Relaxed surfaces of TeSe2Be3 (Imm2)

Miller indices refer to the conventional cell with roughly a = 3.8 Å, b = 11.3 Å, c = 5.3 Å. A slab's termination, or an adsorbate's site, needn't be the most stable one. Unless it was free, the lattice is the bulk crystal's, which may come from another functional.

A (010) slab (9 Be, 6 Se and 3 Te atoms), relaxed in r2SCAN+rVV10 with the first 6 atoms held:
18
Lattice="3.7631 0 0 0 5.3056 0 0 0 29.2743" pbc="T T F"
Se 1.882 2.651 12.77
Be 0 3.909 12.855
Be 1.882 1.256 14.514
Se 0 5.304 14.599
Te 1.882 2.651 16.504
Be 0 4.125 16.504
Se 0 5.262 7.045
Be 1.882 0.927 7.609
Be 0 3.927 8.817
Se 1.882 2.661 8.938
Be 1.882 1.473 10.868
Te 0 5.295 10.864
Se 0 5.292 18.434
Be 1.882 1.251 18.472
Se 1.882 2.659 20.215
Be 0 3.929 20.246
Be 1.882 1.078 21.675
Te 0 5.201 22.359

A (100) slab (18 Be, 12 Se and 6 Te atoms), relaxed in r2SCAN+rVV10:
36
Lattice="5.3056 0 0 0 11.2796 0 0 0 23.6678" pbc="T T F"
Te 5.287 0 6.831
Se 0.016 3.747 7.091
Se 0.016 7.533 7.091
Be 4.395 5.64 7.536
Be 4.209 1.979 7.602
Be 4.209 9.3 7.602
Be 1.364 0 8.864
Se 2.573 1.892 9.038
Be 1.185 3.657 8.985
Te 2.57 5.64 8.998
Be 1.185 7.622 8.985
Se 2.573 9.387 9.038
Te 5.251 0 10.848
Be 3.837 1.979 10.921
Se 5.239 3.734 10.889
Be 4.059 5.64 10.914
Se 5.239 7.546 10.889
Be 3.837 9.301 10.921
Be 1.184 3.661 12.747
Be 1.184 7.619 12.747
Be 1.407 0 12.754
Se 2.586 1.906 12.779
Te 2.599 5.64 12.82
Se 2.586 9.374 12.779
Se 5.226 3.747 14.63
Se 5.226 7.532 14.63
Te 5.223 0 14.67
Be 3.838 1.982 14.683
Be 3.838 9.297 14.683
Be 4.017 5.64 14.804
Be 1.743 0 16.131
Be 1.556 3.661 16.066
Be 1.556 7.619 16.066
Se 2.669 1.893 16.577
Se 2.669 9.387 16.577
Te 2.634 5.64 16.836

A (132) slab (18 Be, 12 Se and 6 Te atoms), relaxed in r2SCAN+rVV10 with the first 12 atoms held:
36
Lattice="6.5104 0 0 -0.0133 9.2083 0 0 0 23.8596" pbc="T T F"
Be 1.019 3.891 10.887
Te 3.262 0.015 10.99
Be 5.554 0.822 10.997
Se 5.449 3.084 11.003
Se 1.061 6.154 10.978
Be 3.192 6.836 11.095
Be 6.441 6.966 12.765
Se 6.497 0.02 12.856
Te 2.174 3.09 12.868
Be 4.467 3.896 12.875
Se 4.361 6.159 12.881
Be 2.117 0.702 12.973
Te 5.397 3.074 6.975
Se 3.173 0.069 7.155
Se 1.029 6.24 7.184
Be 2.884 7.201 7.641
Be 5.117 0.847 7.7
Be 0.901 4.134 7.678
Be 2.113 0.83 8.966
Se 0.029 0.016 9.126
Se 2.165 3.089 9.098
Be 4.335 3.715 9.104
Te 4.363 6.114 9.111
Be 0.12 6.962 9.092
Be 5.399 0.813 14.723
Se 5.45 3.074 14.723
Te 1.079 6.178 14.767
Be 3.376 6.935 14.802
Se 3.288 9.202 14.752
Be 1.068 3.779 14.906
Be 4.059 4.046 16.095
Be 2.008 1.014 16.175
Be 6.102 7.119 16.306
Se 2.214 3.092 16.693
Se 4.246 6.13 16.687
Te 6.407 0.173 16.886
